Relaxed point defects in K2Th2Se5 (Cmcm)

Each is one defect in a periodic cell, named by the atoms that it adds and removes. Nearby atoms may have rearranged, and its site needn't be the most stable one. Unless it was free, the lattice is the bulk crystal's, which may come from another functional.

One Se vacancy (K12Se29Th12, charge +2), loosely relaxed in r2SCAN+rVV10:
53
Lattice="-6.4218 -7.6172 0 6.4218 -7.6172 0 0 0 17.8814" pbc="T T T"
K -2.21 -7.588 0.007
K 2.214 -7.588 0.004
Se 0.002 -5.263 0.88
Se -4.349 -5.204 0.863
Se 4.354 -5.207 0.864
Th 0.002 -10.923 1.599
Th -2.134 -3.535 1.962
Th 2.141 -3.535 1.961
Se -2.104 -9.371 2.64
Se 2.11 -9.373 2.638
Se 0.003 -1.745 2.625
K -4.223 -7.524 4.466
K 4.212 -7.519 4.473
K -0.002 -7.278 4.468
Se -2.296 -4.89 4.469
Se 2.29 -4.887 4.469
Se -2.111 -9.368 6.299
Se 2.102 -9.375 6.297
Se -0.004 -1.746 6.315
Th -2.142 -3.536 6.976
Th 2.137 -3.534 6.978
Th -0.008 -10.924 7.336
Se -0.004 -5.262 8.057
Se -4.358 -5.202 8.078
Se 4.348 -5.207 8.075
K -2.217 -7.586 8.932
K 2.208 -7.588 8.931
K -0.003 -0.03 8.982
Se -4.274 -10.039 9.785
Se 4.268 -10.038 9.784
Se -0.002 -9.883 9.952
Th -0.005 -4.128 10.922
Th -2.174 -11.752 10.986
Th 2.17 -11.751 10.988
Se -0.003 -13.492 11.58
Se -2.14 -5.916 11.576
Se 2.132 -5.915 11.575
Se -2.151 -10.32 13.41
Se 2.151 -10.317 13.411
K -4.305 -7.89 13.41
K -0.002 -7.868 13.41
K 4.304 -7.89 13.409
Se 0 -2.771 13.41
Se 0.003 -13.496 15.239
Se -2.135 -5.915 15.245
Se 2.141 -5.912 15.243
Th -2.164 -11.751 15.835
Th 2.171 -11.751 15.834
Th 0.002 -4.129 15.897
Se 0.004 -9.881 16.868
Se -4.267 -10.04 17.034
Se 4.274 -10.039 17.035
K 0.002 -0.03 17.839

One Se vacancy (K12Se29Th12, charge +1, atomic moments summing to 0.3 μB), relaxed in r2SCAN+rVV10:
53
Lattice="-6.4218 -7.6172 0 6.4218 -7.6172 0 0 0 17.8814" pbc="T T T"
K -2.181 -7.615 0.007
K 2.183 -7.615 0.007
Se 0.001 -5.254 0.865
Se -4.327 -5.221 0.897
Se 4.328 -5.222 0.898
Th 0.002 -11.041 1.896
Th -2.13 -3.521 1.977
Th 2.133 -3.521 1.977
Se -2.129 -9.356 2.646
Se 2.133 -9.356 2.646
Se 0.002 -1.729 2.637
K -4.289 -7.396 4.469
K 4.286 -7.396 4.469
K 0 -7.299 4.468
Se -2.227 -4.884 4.469
Se 2.226 -4.884 4.469
Se -2.134 -9.355 6.293
Se 2.129 -9.356 6.291
Se -0.002 -1.728 6.301
Th -0.002 -11.04 7.042
Th -2.134 -3.521 6.961
Th 2.128 -3.52 6.962
Se -4.331 -5.221 8.041
Se 4.324 -5.221 8.041
Se -0.004 -5.253 8.074
K -2.184 -7.614 8.932
K 2.18 -7.615 8.931
K -0.002 -0.016 8.953
Se -4.286 -10.029 9.779
Se -0.002 -9.991 9.775
Se 4.283 -10.029 9.778
Th -2.15 -11.729 10.933
Th 2.144 -11.727 10.933
Th -0.003 -4.127 10.933
Se -0.002 -13.496 11.564
Se -2.158 -5.898 11.561
Se 2.151 -5.899 11.56
Se -2.143 -10.348 13.41
Se 2.141 -10.347 13.41
K -4.296 -7.88 13.41
K -0.003 -7.861 13.408
K 4.294 -7.88 13.41
Se 0 -2.755 13.41
Se 0.001 -13.495 15.256
Se -2.154 -5.899 15.26
Se 2.155 -5.899 15.259
Th -2.146 -11.729 15.887
Th 2.149 -11.728 15.887
Th 0.001 -4.127 15.887
Se -4.282 -10.029 17.041
Se 0.002 -9.992 17.044
Se 4.287 -10.029 17.041
K 0.001 -0.016 17.867

One Th vacancy (K12Se30Th11, charge -4), loosely relaxed in r2SCAN+rVV10:
53
Lattice="-6.4218 -7.6172 0 6.4218 -7.6172 0 0 0 17.8814" pbc="T T T"
K -0.001 -15.091 0.193
Se -4.162 -5.24 0.741
Se 4.157 -5.247 0.743
Se -0.005 -5.167 0.813
Th -2.267 -3.458 1.974
Th 2.261 -3.465 1.977
Se -2.382 -9.171 2.623
Se 2.379 -9.161 2.618
Se -0.001 -1.806 2.643
K -0.003 -7.587 4.105
K -4.313 -7.347 4.349
K 4.312 -7.343 4.35
Se -2.076 -4.933 4.497
Se 2.071 -4.937 4.501
Se 0.002 -12.666 4.759
Se 0 -1.769 6.32
Se 2.153 -9.35 6.356
Se -2.154 -9.35 6.357
Th -0.001 -11.178 6.936
Th -2.154 -3.543 6.908
Th 2.153 -3.544 6.91
Se -0.002 -5.23 8.129
Se -4.232 -5.243 8.169
Se 4.229 -5.244 8.17
K -0.001 -15.213 8.871
K -2.125 -7.633 8.953
K 2.124 -7.633 8.952
Se -4.293 -10.003 9.795
Se 4.295 -10.004 9.795
Se 0.001 -10.007 9.878
Th -2.156 -11.734 10.948
Th 2.157 -11.734 10.948
Th 0.001 -4.105 10.944
Se 0 -13.543 11.559
Se -2.12 -5.921 11.575
Se 2.12 -5.921 11.573
Se -2.262 -10.4 13.386
Se 2.261 -10.397 13.384
Se -0.001 -2.716 13.388
K -0.001 -8.028 13.622
K -4.291 -7.863 13.561
K 4.291 -7.862 13.562
Se -2.13 -5.847 15.2
Se 2.126 -5.842 15.194
Se -0.002 -13.53 15.28
Th -0.002 -4.098 15.95
Th -2.114 -11.707 16.033
Th 2.111 -11.704 16.028
Se -0.001 -9.82 16.541
Se -4.306 -9.926 16.958
Se 4.305 -9.924 16.954
K -2.066 -7.62 17.865
K 2.059 -7.62 17.855

One Th vacancy (K12Se30Th11, charge -3, atomic moments summing to 0.6 μB), relaxed in r2SCAN+rVV10:
53
Lattice="-6.4218 -7.6172 0 6.4218 -7.6172 0 0 0 17.8814" pbc="T T T"
K 0.001 -15.08 0.179
Se -4.18 -5.206 0.763
Se -0.003 -5.195 0.809
Se 4.172 -5.218 0.766
Th -2.221 -3.51 1.955
Th 2.222 -3.51 1.958
Se -2.341 -9.222 2.649
Se 2.334 -9.223 2.652
Se -0.002 -1.782 2.654
K -0.005 -7.572 4.19
K -4.315 -7.346 4.36
K 4.315 -7.339 4.353
Se -2.091 -4.939 4.486
Se 2.085 -4.943 4.488
Se 0.002 -12.622 4.703
Se -2.157 -9.353 6.339
Se 2.156 -9.354 6.333
Se 0 -1.771 6.319
Th -2.147 -3.549 6.92
Th 2.146 -3.549 6.921
Th -0.001 -11.161 6.951
Se -0.002 -5.244 8.115
Se 4.242 -5.243 8.15
Se -4.244 -5.242 8.15
K 0 -15.225 8.889
K -2.136 -7.638 8.954
K 2.135 -7.639 8.951
Se -4.292 -10.018 9.78
Se 4.294 -10.018 9.779
Se 0.001 -10.012 9.858
Th -2.155 -11.738 10.947
Th 2.156 -11.738 10.947
Th 0.001 -4.118 10.936
Se 0 -13.537 11.563
Se -2.123 -5.92 11.577
Se 2.123 -5.921 11.575
Se -2.257 -10.387 13.382
Se 2.256 -10.382 13.379
Se -0.001 -2.714 13.381
K -0.002 -8.01 13.61
K -4.295 -7.852 13.554
K 4.295 -7.851 13.554
Se -2.14 -5.842 15.217
Se 2.134 -5.838 15.213
Se -0.001 -13.503 15.285
Th -0.002 -4.09 15.919
Th -2.115 -11.681 16.01
Th 2.112 -11.677 16.005
Se -0.001 -9.804 16.567
Se -4.318 -9.93 16.984
Se 4.318 -9.927 16.983
K -2.091 -7.621 17.867
K 2.082 -7.622 17.864

One interstitial Se atom (K12Se31Th12, charge -2), loosely relaxed in r2SCAN+rVV10:
55
Lattice="-6.4218 -7.6172 0 6.4218 -7.6172 0 0 0 17.8814" pbc="T T T"
K -6.347 -7.608 0.086
K 2.059 -7.608 0.086
Se -4.292 -5.175 0.828
Se 0.002 -5.177 0.83
Se 4.278 -5.295 0.883
Th -2.145 -3.523 2.016
Th -0.103 -11.198 2.228
Se -2.145 -9.115 2.168
Th 2.235 -3.585 2.229
Se 2.105 -9.392 2.668
Se 0.031 -1.776 2.668
Se 0.63 -12.841 4.472
Se -2.143 -11.27 4.472
K -4.029 -7.697 4.469
K -0.273 -7.695 4.47
K 4.285 -7.195 4.472
Se 1.506 -5.228 4.471
Se -2.142 -4.912 4.472
Se 2.104 -9.389 6.274
Se 0.03 -1.773 6.274
Th -0.102 -11.196 6.715
Th 2.233 -3.584 6.714
Se -2.146 -9.114 6.773
Th -2.145 -3.521 6.927
Se 4.277 -5.292 8.059
Se -4.291 -5.173 8.116
Se 0 -5.176 8.114
K -6.348 -7.605 8.855
K 2.059 -7.606 8.856
K -2.152 -7.518 9.26
Se -4.261 -10.014 9.765
Se -0.026 -10.012 9.766
Se 4.279 -9.932 9.763
Th -2.143 -11.716 10.867
Th 2.113 -11.638 10.886
Th 0.02 -4.025 10.885
Se 0.014 -13.499 11.533
Se 2.123 -5.881 11.532
Se -2.145 -5.709 11.689
Se -2.141 -10.387 13.413
Se 2.101 -10.298 13.413
K -4.277 -7.824 13.41
K -0.011 -7.819 13.41
K 4.282 -7.844 13.413
Se 0.035 -2.685 13.413
Se -2.144 -5.711 15.134
Se 0.015 -13.5 15.29
Se 2.123 -5.883 15.292
Th 2.115 -11.64 15.938
Th 0.021 -4.027 15.939
Th -2.143 -11.718 15.956
Se -4.26 -10.017 17.06
Se -0.025 -10.016 17.059
Se 4.28 -9.934 17.062
K -2.15 -7.522 17.562

One interstitial Se atom (K12Se31Th12, charge -1, atomic moments summing to 0.6 μB), loosely relaxed in r2SCAN+rVV10:
55
Lattice="-6.4218 -7.6172 0 6.4218 -7.6172 0 0 0 17.8814" pbc="T T T"
K -6.366 -7.611 0.079
K 2.075 -7.611 0.076
Se -4.296 -5.187 0.839
Se 0.006 -5.188 0.84
Se 4.278 -5.275 0.897
Th -2.144 -3.528 2.005
Th -0.068 -11.187 2.17
Th 2.204 -3.581 2.177
Se -2.152 -9.104 2.262
Se 2.108 -9.394 2.671
Se 0.03 -1.782 2.671
Se 0.492 -12.861 4.472
Se -2.103 -11.176 4.471
K -4.073 -7.64 4.47
K -0.229 -7.631 4.47
K 4.278 -7.322 4.471
Se 1.631 -5.23 4.472
Se -2.16 -4.905 4.472
Se 2.107 -9.392 6.271
Se 0.029 -1.78 6.271
Se -2.153 -9.102 6.679
Th -0.068 -11.185 6.773
Th 2.203 -3.579 6.766
Th -2.144 -3.526 6.938
Se 4.277 -5.273 8.046
Se -4.297 -5.184 8.104
Se 0.005 -5.186 8.103
K -6.367 -7.609 8.863
K 2.074 -7.609 8.866
K -2.147 -7.526 9.219
Se -4.255 -10.023 9.725
Se -0.033 -10.021 9.726
Se 4.278 -9.945 9.76
Th -2.144 -11.718 10.882
Th 2.115 -11.643 10.895
Th 0.019 -4.029 10.894
Se 0.012 -13.493 11.531
Se 2.124 -5.876 11.531
Se -2.145 -5.723 11.67
Se -2.141 -10.38 13.412
Se 2.095 -10.3 13.413
K -4.272 -7.813 13.411
K -0.013 -7.811 13.411
K 4.283 -7.846 13.412
Se 0.043 -2.687 13.413
Se -2.145 -5.724 15.154
Se 0.012 -13.494 15.293
Se 2.124 -5.878 15.293
Th -2.144 -11.72 15.941
Th 2.115 -11.644 15.929
Th 0.02 -4.03 15.93
Se -4.254 -10.025 17.1
Se -0.033 -10.024 17.098
Se 4.279 -9.947 17.065
K -2.146 -7.529 17.604

One interstitial K atom (K13Se30Th12, charge +1), relaxed in r2SCAN+rVV10:
55
Lattice="-6.4218 -7.6172 0 6.4218 -7.6172 0 0 0 17.8814" pbc="T T T"
Se 4.279 -5.152 0.689
Se -4.314 -5.232 0.828
Se 0.02 -5.23 0.83
Th -0.008 -11.105 1.936
Th -2.148 -3.564 1.944
Th 2.145 -3.492 1.939
Se 2.133 -9.357 2.574
Se -2.144 -9.345 2.612
Se 0.002 -1.745 2.574
K 4.28 -7.102 2.982
K -0.004 -7.348 4.446
Se -0.085 -12.521 4.454
K -4.287 -7.356 4.452
Se -2.147 -4.883 4.451
Se 2.22 -4.907 4.454
K 4.286 -7.083 5.929
Se -2.137 -9.337 6.291
Se 2.138 -9.348 6.32
Se 0.007 -1.739 6.322
Th 0.001 -11.095 6.969
Th -2.144 -3.555 6.955
Th 2.149 -3.483 6.966
Se -4.305 -5.226 8.068
Se 0.025 -5.223 8.067
Se 4.286 -5.138 8.216
K -2.144 -7.594 8.924
K -6.364 -7.617 9.044
K 2.087 -7.617 9.046
Se 4.286 -9.979 9.747
Se -4.278 -9.973 9.771
Se 0 -9.967 9.774
Th 2.144 -11.682 10.913
Th 0.001 -4.069 10.916
Th -2.137 -11.631 10.985
Se -2.14 -5.848 11.541
Se -0.006 -13.429 11.588
Se 2.154 -5.812 11.59
Se 2.136 -10.298 13.39
Se -2.145 -10.171 13.395
K -4.312 -7.781 13.386
K 0.018 -7.785 13.389
K 4.285 -7.837 13.395
Se 0.006 -2.685 13.39
Se -0.013 -13.434 15.192
Se -2.147 -5.855 15.242
Se 2.147 -5.819 15.192
Th -2.145 -11.638 15.8
Th 2.139 -11.687 15.864
Th -0.006 -4.075 15.862
Se -4.284 -9.983 17.014
Se -0.007 -9.979 17.01
Se 4.28 -9.986 17.035
K -6.369 -7.627 17.729
K 2.075 -7.627 17.731
K -2.151 -7.602 17.862

Se in place of one K atom (K11Se31Th12, charge +1), relaxed in r2SCAN+rVV10:
54
Lattice="-6.4218 -7.6172 0 6.4218 -7.6172 0 0 0 17.8814" pbc="T T T"
K -2.101 -7.638 0.036
K 2.106 -7.638 0.03
Se 0.002 -5.199 0.743
Se -4.267 -5.255 0.85
Se 4.268 -5.254 0.85
Th -2.131 -3.461 1.776
Th 2.135 -3.46 1.774
Th 0.002 -11.149 1.999
Se 0.002 -1.767 2.618
Se -2.186 -9.437 2.662
Se 2.189 -9.433 2.653
Se 0.002 -12.588 4.465
K -4.233 -7.442 4.469
K 4.23 -7.439 4.47
Se 0.002 -6.277 4.465
Se -1.94 -4.913 4.465
Se 1.943 -4.911 4.465
Se -2.194 -9.443 6.271
Se 2.185 -9.437 6.282
Se -0.003 -1.77 6.316
Th -0.004 -11.153 6.933
Th -2.135 -3.465 7.157
Th 2.127 -3.466 7.159
Se -4.271 -5.258 8.081
Se 4.262 -5.26 8.082
Se -0.005 -5.205 8.189
K -2.109 -7.643 8.897
K 2.099 -7.641 8.905
K 6.419 -7.615 8.943
Se -0.004 -10.051 9.767
Se -4.284 -9.981 9.881
Se 4.278 -9.981 9.88
Th -2.131 -11.762 10.94
Th 2.122 -11.761 10.94
Th -0.004 -4.141 11.002
Se -0.005 -13.543 11.581
Se -2.154 -5.925 11.564
Se 2.145 -5.923 11.566
Se -2.137 -10.376 13.406
Se 2.132 -10.377 13.406
K -4.268 -7.887 13.408
K -0.003 -7.916 13.408
K 4.261 -7.887 13.409
Se -0.003 -2.68 13.406
Se 0 -13.539 15.235
Se 2.149 -5.921 15.249
Se -2.148 -5.922 15.251
Th 0.001 -4.138 15.811
Th -2.127 -11.758 15.873
Th 2.129 -11.759 15.873
Se -4.28 -9.976 16.933
Se 4.284 -9.978 16.934
Se 0.002 -10.049 17.046
K 0.001 -15.228 17.873

Se in place of one K atom (K11Se31Th12, charge +3), loosely relaxed in r2SCAN+rVV10:
54
Lattice="-6.4218 -7.6172 0 6.4218 -7.6172 0 0 0 17.8814" pbc="T T T"
K 6.391 -7.623 0.003
Se 4.275 -5.217 0.789
Se -4.319 -5.249 0.861
Se 0.058 -5.225 0.876
Th 2.198 -3.445 1.809
Th -0.043 -11.175 1.931
Th -2.099 -3.637 1.916
Se 2.067 -9.146 2.517
Se -2.074 -9.317 2.607
Se 0.009 -1.849 2.65
Se -1.093 -12.531 4.461
Se 0.587 -9.008 4.454
K 4.284 -7.852 4.47
K -4.194 -7.518 4.473
Se 2.935 -4.896 4.458
Se -3.11 -4.469 4.458
Se -2.079 -9.327 6.326
Se 0.004 -1.863 6.279
Se 2.059 -9.161 6.402
Th -0.05 -11.185 7
Th -2.108 -3.65 7.011
Th 2.195 -3.46 7.115
Se 0.052 -5.236 8.046
Se -4.325 -5.263 8.06
Se 4.271 -5.233 8.134
K 6.391 -7.635 8.927
K -2.091 -7.6 8.975
K 2.101 -7.557 9.101
Se 0.005 -10.027 9.707
Se 4.211 -10 9.656
Se -4.267 -9.94 9.792
Th 2.12 -11.726 10.946
Th -0.024 -4.027 10.949
Th -2.134 -11.68 10.977
Se -0.02 -13.493 11.556
Se -2.126 -5.829 11.561
Se 2.103 -5.769 11.616
Se 2.13 -10.312 13.399
Se -2.111 -10.25 13.399
K -4.28 -7.813 13.412
K 0.004 -7.79 13.411
K 4.238 -7.792 13.408
Se -0.043 -2.626 13.399
Se 2.11 -5.757 15.189
Se -0.02 -13.485 15.254
Se -2.12 -5.818 15.254
Th -2.128 -11.668 15.826
Th 2.119 -11.718 15.856
Th -0.016 -4.016 15.854
Se -4.261 -9.926 17.013
Se 0.008 -10.017 17.104
Se 4.214 -9.994 17.147
K 2.103 -7.548 17.7
K -2.089 -7.589 17.84

Se in place of one K atom (K11Se31Th12, charge -1), loosely relaxed in r2SCAN+rVV10:
54
Lattice="-6.4218 -7.6172 0 6.4218 -7.6172 0 0 0 17.8814" pbc="T T T"
K -2.093 -7.652 0.015
Se -4.267 -5.277 0.815
Se 0.06 -5.274 0.772
Se 4.344 -5.255 0.822
Th 2.176 -3.567 1.939
Th 0.06 -11.123 2.001
Th -2.085 -3.657 2.096
Se -2.127 -9.418 2.599
Se 2.225 -9.392 2.567
Se 0.031 -1.77 2.557
Se -0.119 -12.581 4.466
K -4.325 -7.79 4.463
K 4.17 -7.468 4.471
Se -0.83 -5.042 4.466
Se -3.341 -4.886 4.466
Se 2.197 -4.886 4.469
Se -2.132 -9.416 6.333
Se 2.22 -9.392 6.368
Se 0.025 -1.763 6.376
Th -2.088 -3.656 6.835
Th 0.053 -11.122 6.932
Th 2.168 -3.562 6.996
Se -4.271 -5.272 8.12
Se 4.336 -5.251 8.111
Se 0.058 -5.268 8.165
K -2.092 -7.645 8.914
K 2.201 -7.648 8.943
K 0.014 -0.03 8.962
Se 4.325 -10.074 9.75
Se -4.239 -10.02 9.824
Se 0.047 -10.025 9.795
Th -2.091 -11.746 10.919
Th 2.195 -11.75 10.903
Th 0.03 -4.131 10.923
Se 0.045 -13.526 11.581
Se -2.102 -5.931 11.568
Se 2.19 -5.906 11.574
Se -2.082 -10.371 13.408
Se 2.202 -10.392 13.408
K -4.236 -7.905 13.395
K 0.059 -7.903 13.403
K 4.318 -7.892 13.404
Se 0.031 -2.748 13.409
Se 0.05 -13.529 15.233
Se -2.098 -5.934 15.245
Se 2.195 -5.911 15.241
Th -2.087 -11.75 15.896
Th 2.199 -11.753 15.912
Th 0.035 -4.136 15.893
Se -4.234 -10.026 16.993
Se 0.052 -10.028 17.02
Se 4.331 -10.079 17.066
K 2.208 -7.653 17.872
K 0.021 -0.035 17.853

Se in place of one K atom (K11Se31Th12, charge -3), loosely relaxed in r2SCAN+rVV10:
54
Lattice="-6.4218 -7.6172 0 6.4218 -7.6172 0 0 0 17.8814" pbc="T T T"
K -0.004 -15.181 0.109
Se -0.006 -5.284 0.7
Se -2.081 -12.764 0.858
Se 2.069 -12.761 0.857
Th -2.111 -3.606 1.974
Th 2.099 -3.601 1.965
Th -0.008 -10.837 2.315
Se -2.477 -9.242 2.33
Se 2.462 -9.252 2.373
Se -0.004 -1.799 2.631
Se 0.036 -12.743 4.463
Se -0.036 -9.114 4.469
K -4.146 -7.458 4.468
K 4.194 -7.456 4.47
Se -2.063 -4.94 4.46
Se 2.159 -4.908 4.463
Se -0.001 -1.808 6.303
Th -0.005 -10.844 6.618
Se 2.467 -9.264 6.559
Se -2.474 -9.249 6.607
Th -2.105 -3.62 6.956
Th 2.102 -3.611 6.967
Se -4.347 -5.157 8.073
Se 4.346 -5.158 8.07
Se 0 -5.298 8.232
K 0.002 -15.193 8.826
K 2.215 -7.562 9.039
K -2.216 -7.555 9.075
Se -0.001 -9.91 9.78
Se -4.324 -9.979 9.881
Se 4.324 -9.981 9.863
Th -2.117 -11.661 10.85
Th 2.116 -11.653 10.849
Th -0.002 -4.085 10.951
Se 0.001 -13.484 11.531
Se -2.186 -5.817 11.635
Se 2.18 -5.83 11.619
Se -2.132 -10.347 13.403
Se 2.117 -10.34 13.403
K -0.011 -7.868 13.418
K -4.29 -7.833 13.416
K 4.271 -7.828 13.417
Se -0.01 -2.649 13.403
Se -2.193 -5.81 15.185
Se 2.173 -5.818 15.197
Se -0.004 -13.474 15.285
Th -0.01 -4.074 15.861
Th -2.123 -11.649 15.96
Th 2.111 -11.642 15.961
Se -4.33 -9.967 16.93
Se 4.318 -9.966 16.946
Se -0.006 -9.897 17.029
K -2.222 -7.543 17.748
K 2.207 -7.551 17.776

Se in place of one K atom (K11Se31Th12, charge +2, atomic moments summing to 0.6 μB), relaxed in r2SCAN+rVV10:
54
Lattice="-6.4218 -7.6172 0 6.4218 -7.6172 0 0 0 17.8814" pbc="T T T"
K 0 -15.223 0.002
K -2.103 -7.645 0.034
K 2.108 -7.644 0.027
Se 0.002 -5.218 0.796
Se -4.257 -5.25 0.867
Se 4.258 -5.248 0.868
Th -2.135 -3.433 1.758
Th 2.138 -3.433 1.759
Th 0.003 -11.15 2.008
Se 0.002 -1.77 2.628
Se -2.185 -9.426 2.684
Se 2.188 -9.423 2.67
Se 0.002 -12.591 4.465
K -4.254 -7.445 4.468
K 4.249 -7.445 4.469
Se -0.006 -6.256 4.464
Se -1.939 -4.933 4.465
Se 1.929 -4.937 4.465
Se -2.19 -9.43 6.248
Se 2.182 -9.424 6.263
Se -0.003 -1.774 6.307
Th -0.002 -11.154 6.924
Th -2.142 -3.436 7.175
Th 2.135 -3.438 7.175
Se -4.262 -5.253 8.065
Se 4.254 -5.253 8.064
Se -0.005 -5.22 8.137
K -0.003 -15.226 8.933
K -2.11 -7.649 8.898
K 2.102 -7.647 8.907
Se -0.003 -10.061 9.754
Se -4.287 -9.981 9.883
Se 4.282 -9.981 9.884
Th -2.125 -11.775 10.922
Th 2.116 -11.775 10.922
Th -0.004 -4.16 10.978
Se -0.005 -13.548 11.576
Se -2.155 -5.923 11.555
Se 2.145 -5.921 11.559
Se -2.119 -10.372 13.406
Se 2.122 -10.374 13.406
K -4.268 -7.879 13.408
K -0.001 -7.886 13.409
K 4.261 -7.877 13.408
Se -0.007 -2.703 13.406
Se 0.001 -13.547 15.239
Se -2.148 -5.92 15.259
Se 2.151 -5.918 15.256
Th 0.002 -4.158 15.836
Th -2.118 -11.772 15.892
Th 2.121 -11.773 15.891
Se -4.281 -9.977 16.931
Se 4.287 -9.978 16.929
Se 0.003 -10.058 17.059

Se in place of one K atom (K11Se31Th12, charge -2, atomic moments summing to 0.7 μB), relaxed in r2SCAN+rVV10:
54
Lattice="-6.4218 -7.6172 0 6.4218 -7.6172 0 0 0 17.8814" pbc="T T T"
K -0.004 -15.181 0.091
Se -0.005 -5.276 0.727
Se -2.081 -12.764 0.869
Se 2.071 -12.761 0.868
Th -2.106 -3.596 1.977
Th 2.098 -3.595 1.974
Th -0.006 -10.892 2.248
Se -2.408 -9.265 2.46
Se 2.399 -9.269 2.475
Se -0.003 -1.783 2.627
Se 0.017 -12.701 4.464
Se -0.011 -9.034 4.47
K -4.192 -7.424 4.471
K 4.22 -7.425 4.471
Se -2.098 -4.921 4.462
Se 2.14 -4.91 4.463
Se 0.001 -1.791 6.306
Se -2.404 -9.271 6.473
Se 2.405 -9.277 6.461
Th -0.001 -10.899 6.686
Th -2.101 -3.606 6.953
Th 2.102 -3.604 6.957
Se -4.346 -5.155 8.062
Se 4.345 -5.156 8.062
Se 0 -5.285 8.204
K 0 -15.192 8.845
K -2.205 -7.57 9.012
K 2.203 -7.573 9
Se -0.001 -9.928 9.748
Se -4.309 -9.982 9.833
Se 4.309 -9.983 9.828
Th -2.119 -11.664 10.864
Th 2.117 -11.66 10.863
Th -0.001 -4.079 10.942
Se -0.001 -13.479 11.534
Se -2.177 -5.826 11.601
Se 2.173 -5.831 11.596
Se -2.132 -10.342 13.404
Se 2.122 -10.338 13.404
K -0.007 -7.853 13.413
K -4.284 -7.825 13.412
K 4.273 -7.823 13.413
Se -0.006 -2.657 13.404
Se -2.181 -5.819 15.215
Se 2.168 -5.824 15.219
Se -0.004 -13.471 15.281
Th -2.124 -11.656 15.948
Th 2.113 -11.651 15.949
Th -0.005 -4.071 15.871
Se -4.314 -9.972 16.979
Se 4.306 -9.972 16.983
Se -0.006 -9.918 17.063
K -2.213 -7.56 17.807
K 2.199 -7.564 17.817

Se in place of one Th atom (K12Se31Th11, charge -2), loosely relaxed in r2SCAN+rVV10:
54
Lattice="-6.4218 -7.6172 0 6.4218 -7.6172 0 0 0 17.8814" pbc="T T T"
K -0.001 -15.136 0.102
Se -4.146 -5.315 0.77
Se -0.008 -5.251 0.835
Se 4.137 -5.328 0.769
Th -2.222 -3.579 1.912
Th 2.213 -3.595 1.912
Se 0.004 -1.821 2.587
Se -2.17 -9.344 2.684
Se 2.177 -9.319 2.677
Se -0.002 -10.621 3.413
K -4.247 -7.432 4.301
K 4.244 -7.445 4.312
K -0.003 -7.313 4.408
Se -2.176 -4.889 4.484
Se 2.172 -4.893 4.488
Se -0.017 -12.749 4.658
Se -2.224 -9.242 6.342
Se 2.212 -9.245 6.341
Se -0.006 -1.714 6.268
Th -0.008 -10.972 6.849
Th -2.144 -3.497 6.938
Th 2.13 -3.495 6.938
Se -4.316 -5.152 8.049
Se -0.007 -5.221 8.078
Se 4.3 -5.152 8.051
K -0.007 -15.184 8.857
K -2.186 -7.574 8.953
K 2.171 -7.575 8.951
Se -4.31 -9.98 9.775
Se -0.006 -9.957 9.753
Se 4.301 -9.98 9.774
Th -2.147 -11.697 10.899
Th 2.136 -11.696 10.898
Th -0.005 -4.099 10.936
Se -0.005 -13.502 11.515
Se 2.138 -5.878 11.549
Se -2.151 -5.877 11.551
Se -2.253 -10.428 13.38
Se 2.245 -10.425 13.377
Se -0.004 -2.715 13.393
K -4.283 -7.859 13.467
K 4.277 -7.859 13.465
K -0.005 -8.055 13.614
Se -0.004 -13.553 15.242
Se -2.118 -5.89 15.207
Se 2.108 -5.885 15.198
Th -0.004 -4.123 15.899
Th -2.121 -11.755 15.994
Th 2.112 -11.751 15.992
Se -0.005 -9.902 16.596
Se -4.3 -9.985 17.011
Se 4.295 -9.98 17.006
K 2.037 -7.691 17.84
K -2.056 -7.692 17.851

Se in place of one Th atom (K12Se31Th11, charge -4), loosely relaxed in r2SCAN+rVV10:
54
Lattice="-6.4218 -7.6172 0 6.4218 -7.6172 0 0 0 17.8814" pbc="T T T"
K -6.335 -7.531 0.094
Se 4.228 -5.366 0.667
Se -4.06 -5.277 0.77
Se 0.08 -5.221 0.78
Th 2.365 -3.618 1.967
Th -2.132 -3.46 1.967
Se -2.074 -9.415 2.511
Se 2.559 -9.123 2.597
Se 0.192 -1.827 2.569
K -3.992 -7.449 3.904
Se -0.725 -11.534 4.056
K 0.087 -7.663 4.105
K 4.397 -7.147 4.219
Se 1.927 -4.956 4.509
Se -2.01 -4.931 4.465
Se 0.532 -13.215 5.353
Se -0.169 -1.743 6.248
Se 2.04 -9.276 6.306
Se -2.366 -9.152 6.389
Th -0.171 -11.026 6.861
Th -2.302 -3.515 6.868
Th 2.006 -3.446 6.871
Se -0.123 -5.153 8.112
Se 4.099 -5.136 8.091
Se 2.095 -12.722 8.256
K -0.101 -15.086 8.734
K 2.01 -7.548 8.887
K -2.26 -7.52 8.999
Se -4.414 -9.918 9.773
Se -0.12 -9.909 9.828
Se 4.197 -9.903 9.768
Th -2.262 -11.663 10.887
Th 2.047 -11.619 10.948
Th -0.112 -4.024 10.907
Se -0.111 -13.47 11.491
Se 2.018 -5.847 11.517
Se -2.228 -5.81 11.599
Se -2.234 -10.378 13.366
Se 2.277 -10.348 13.426
K -4.265 -7.828 13.45
K 4.319 -7.826 13.446
Se 0.021 -2.686 13.391
K 0.017 -7.995 13.578
Se 2.186 -5.863 15.141
Se 0.091 -13.535 15.224
Se -2.06 -5.86 15.193
Th 0.079 -4.109 15.916
Th -2.049 -11.739 15.978
Th 2.188 -11.722 16.03
Se 0.054 -9.869 16.552
Se 4.389 -9.958 16.946
Se -4.211 -9.987 16.981
K -1.993 -7.663 17.828
K 2.119 -7.681 17.789
